Relaxed structures from a DFT study of the reaction Hf* + ZrCl4(g) → [1 Zr in Hf's place]* + HfCl4(g) at a top Hf atom (originally bonded to 5 O) on bare amorphous HfO2

They can include metastable forms and reference structures, such as a clean host or a free molecule. Learned potentials proposed many of the starting structures, and made any amorphous part.

A slab (H6Hf27O59Zr), relaxed in r2SCAN+rVV10 with the first 49 atoms held:
93
Lattice="11.0452 0 0 -0.3012 10.8186 0 0 0 30" pbc="T T F"
H 3.936 6.808 6
O 4.147 7.473 6.655
H 0.503 1.544 7.021
H 2.618 3.776 7.005
O 1.034 0.885 7.479
O 1.971 3.436 7.627
H 6.892 8.544 7.691
O 1.544 9.102 7.87
O 9.528 8.735 8.066
Hf 3.057 7.979 8.209
H 4.377 10.627 8.22
O 2.018 6.307 8.3
O 4.565 9.685 8.312
O 6.901 8.257 8.61
Hf -0.088 9.996 8.559
O 10.165 4.413 8.75
Hf 2.333 1.742 8.914
O 4.261 1.958 8.916
Hf 1.026 4.792 8.981
H 6.879 6.044 8.958
O 9.872 0.572 9.287
O 6.962 5.309 9.578
O 7.571 2.533 9.751
Hf 8.725 8.243 9.782
O 1.72 0.124 9.932
Hf 5.617 9.168 10.042
O 1.548 3.061 10.13
Hf 8.717 4.309 10.109
O 3.958 7.954 10.117
Hf 5.618 2.347 10.356
O 9.403 6.454 10.389
O 10.53 9.066 10.431
O 5.564 0.263 10.567
Hf 8.797 1.012 10.78
O 7.66 9.826 10.836
O 0.983 5.385 10.872
O 5.046 4.194 10.951
O 6.887 7.56 10.973
O 9.74 2.813 11.216
Hf 6.206 5.764 11.69
O 1.466 8.172 11.661
Hf 0.733 10.249 11.7
Hf -0.152 6.857 11.828
Hf 0.517 3.438 11.92
O 7.726 4.499 11.956
O 4.279 2.079 12.061
O 6.846 1.814 12.203
Hf 3.387 7.977 12.179
O 5.192 9.052 12.168
O 9.956 0.182 12.287
O 4.141 6.128 12.341
O 1 1.497 12.381
O 2.831 10.187 12.488
Hf 5.103 0.28 12.632
O 10.295 5.051 12.595
Hf 3.982 3.958 12.728
O 9.421 8.087 12.85
Hf 7.378 8.724 12.752
O 2.007 4.176 13.184
O 6.75 6.896 13.415
O 5.726 4.434 13.638
O 6.656 10.438 13.585
Hf 7.407 3.09 13.651
O 0.482 9.912 13.777
O 0.483 6.817 13.905
Hf 10.745 1.032 14.028
O -0.079 3.121 14.17
O 3.06 8.145 14.267
O 8.75 1.656 14.406
O 4.43 0.319 14.511
O 3.766 2.967 14.56
Hf 10.319 5.113 14.579
O 8.348 4.69 14.7
Hf 10.234 8.567 14.804
O 7.923 8.665 14.942
Hf 2.33 10.185 14.913
Hf 1.892 3.314 15.047
O 1.536 1.275 15.127
O 6.274 2.467 15.199
Hf 7.536 6.52 15.205
Zr 1.982 6.803 15.313
Hf 7.639 10.776 15.275
O 9.674 10.443 15.447
O 3.357 5.294 15.58
O 9.547 6.767 15.619
Hf 5.055 4.162 15.803
O 0.847 4.945 15.833
O 0.995 8.473 15.928
Hf 4.922 1.056 16.339
O 6.238 5.711 16.355
O 6.636 0.121 16.698
O 3.104 10.61 16.674
O 4.498 2.84 17.15
